Relaxed surfaces of ZrO2 (P42/nmc)

Miller indices refer to the conventional cell with roughly a = 3.6 Å, c = 5.2 Å. A slab's termination, or an adsorbate's site, needn't be the most stable one. Unless it was free, the lattice is the bulk crystal's, which may come from another functional.

A (102) slab (20 O and 10 Zr atoms), relaxed in r2SCAN:
30
Lattice="3.6015 0 0 0 8.9004 0 0 0 24.5201" pbc="T T F"
O 2.701 0.786 6.691
Zr 0.9 0.418 7.395
O 0.9 7.34 7.407
O 0.9 2.609 7.802
O 2.701 5.334 8.217
Zr 2.701 3.401 8.514
Zr 0.9 6.377 9.06
O 0.9 0.126 9.487
O 0.9 4.281 9.772
O 2.701 7.132 10.108
O 2.701 2.305 10.263
Zr 2.701 0.231 10.735
Zr 0.9 3.345 11.538
O 0.9 1.126 11.902
O 0.9 5.591 12.085
O 2.701 3.779 12.435
O 2.701 8.244 12.618
Zr 2.701 6.025 12.982
Zr 0.9 0.239 13.785
O 0.9 7.065 14.257
O 0.9 2.238 14.413
O 2.701 5.089 14.748
O 2.701 0.344 15.033
Zr 2.701 2.993 15.46
Zr 0.9 5.969 16.006
O 0.9 4.036 16.303
O 2.701 6.761 16.718
Zr 2.701 0.051 17.125
O 2.701 2.03 17.113
O 0.9 8.584 17.829
